Relaxed point defects in MgAl2GeN4 (I-42m)

Each is one defect in a periodic cell, named by the atoms that it adds and removes. Nearby atoms may have rearranged, and its site needn't be the most stable one. Unless it was free, the lattice is the bulk crystal's, which may come from another functional.

Mg in place of one Ge atom (Al20Ge9Mg11N40, charge -1, atomic moments summing to 0.7 μB), loosely relaxed in r2SCAN:
80
Lattice="-4.5014 0 8.7162 -9.0028 4.5014 0 -6.7521 -6.7521 -4.3581" pbc="T T T"
N -7.968 -5.543 -3.221
N -10.062 -3.449 -3.222
Al -11.254 -4.504 -2.185
Al -6.75 -4.495 -2.209
Al -13.502 -2.251 -2.213
Al -9.01 -2.257 -2.19
Al -11.254 -0.007 -2.192
N -14.653 -1.148 -1.286
N -10.203 -5.703 -1.159
N -12.307 -3.307 -1.161
N -7.81 -3.301 -1.16
N -10.209 -1.21 -1.16
N -5.708 -1.206 -1.154
N -12.31 1.191 -1.164
N -7.801 1.186 -1.156
Mg -13.527 -4.481 0.01
Mg -8.983 -4.524 0.012
Ge -11.265 -2.256 -0.005
Ge -6.753 -2.264 -0.005
Mg -15.756 -2.248 0.012
Mg -13.532 -0.027 -0.018
Mg -9 -0.019 -0.019
Mg -4.512 -0.012 -0.003
Ge -11.261 2.236 -0.009
Ge -6.748 2.234 -0.005
Mg -9.012 4.495 0.028
N -10.206 -3.3 1.147
N -12.309 -1.203 1.149
N -7.801 -1.206 1.144
N -3.327 -1.217 1.122
N -10.205 1.164 1.111
N -5.699 1.185 1.149
N -7.794 3.277 1.13
N -5.703 -3.307 1.152
N -14.647 -3.361 1.26
N -16.866 -1.135 1.27
Al -11.254 -4.5 2.187
Al -13.51 -2.262 2.189
Al -4.501 -2.257 2.175
Al -18.002 -2.236 2.203
Al -9.005 -2.247 2.18
Al -15.773 0.007 2.2
Al -11.258 0.002 2.168
Al -6.749 -0.007 2.18
Al -2.255 -0.013 2.153
Al -9.013 2.237 2.15
N -10.1 3.396 3.08
N -10.079 -5.549 3.241
N -16.962 -3.472 3.213
N -12.433 -3.446 3.229
N -7.954 -3.411 3.235
N -5.546 -1.053 3.212
N -14.538 -1.028 3.217
N -10.054 -1.038 3.201
N -7.95 1.045 3.199
N -12.443 1.06 3.213
Ge -13.506 -4.501 4.349
Mg -15.748 -2.255 4.319
Ge -9.005 -4.488 4.356
Mg -11.251 -2.232 4.352
Mg -6.745 -2.238 4.374
Ge -13.497 0.011 4.361
Ge -9 0.007 4.356
Ge -4.491 0.003 4.36
Mg -11.221 2.28 4.351
N -10.052 -3.417 5.486
N -16.929 -1.05 5.468
N -12.453 -1.048 5.509
N -7.948 -1.04 5.513
N -10.05 1.049 5.511
N -14.547 1.058 5.516
N -5.548 1.051 5.506
N -12.448 3.454 5.516
Al -9.003 -2.248 6.531
Al -11.25 -0.002 6.53
Al -6.747 0.005 6.544
Al -8.981 2.247 6.549
Al -13.495 2.255 6.542
N -5.7 -1.206 7.569
N -7.802 1.171 7.591
